Relaxed point defects in GaInAs2 (R3m)

Each is one defect in a periodic cell, named by the atoms that it adds and removes. Nearby atoms may have rearranged, and its site needn't be the most stable one. Unless it was free, the lattice is the bulk crystal's, which may come from another functional.

One In vacancy (As32Ga16In15, net moment 0.8 μB), relaxed in r2SCAN:
63
Lattice="8.3287 -4.8086 -6.8208 0 9.6172 -6.8208 8.3287 4.8086 6.8208" pbc="T T T"
As 8.33 4.746 -11.184
In 6.231 3.583 -10.19
In 10.429 3.583 -10.189
In 8.33 7.159 -10.241
As 8.33 -0.049 -7.566
As 8.33 7.24 -7.574
As 6.277 3.593 -7.528
As 10.383 3.593 -7.528
As 4.208 7.203 -7.523
As 12.453 7.203 -7.523
Ga 6.253 -1.239 -6.789
Ga 10.408 -1.239 -6.789
Ga 2.108 6.023 -6.771
Ga 6.319 5.991 -6.771
Ga 10.342 5.991 -6.771
Ga 14.553 6.023 -6.771
Ga 8.329 2.336 -6.716
Ga 4.211 2.399 -6.747
Ga 12.449 2.399 -6.746
As 4.182 9.622 -4.352
As 12.479 9.622 -4.352
As 6.279 -1.16 -4.347
As 10.381 -1.16 -4.347
As 4.451 2.327 -4.304
As 12.21 2.327 -4.304
As 2.143 5.969 -4.322
As 6.402 5.999 -4.252
As 10.259 5.999 -4.253
As 14.518 5.969 -4.322
As 8.33 9.662 -4.323
In 6.837 1.294 -3.494
In 9.825 1.294 -3.492
In 4.187 -2.372 -3.372
In 12.474 -2.373 -3.372
In 2.212 1.221 -3.398
In 14.449 1.221 -3.398
In 4.25 4.742 -3.368
As 8.331 4.669 -3.428
In 12.411 4.742 -3.368
In 6.271 8.458 -3.315
In 10.389 8.458 -3.315
As 8.33 4.878 -0.873
As 6.286 1.211 -0.817
As 10.375 1.211 -0.816
As 2.103 1.178 -0.75
As 14.558 1.178 -0.75
As 4.15 4.807 -0.731
As 12.51 4.807 -0.731
As 6.216 8.423 -0.677
As 10.444 8.423 -0.677
As 8.33 12.006 -0.724
Ga 4.206 0.009 0
Ga 8.33 0.042 0.045
Ga 12.455 0.009 0
Ga 6.239 3.596 -0.039
Ga 10.422 3.596 -0.038
Ga 8.33 7.261 0.029
Ga 8.33 14.41 0.003
As 6.242 3.628 2.432
As 10.418 3.628 2.432
As 8.33 7.154 2.481
In 8.33 9.588 3.421
In 8.33 2.463 3.452
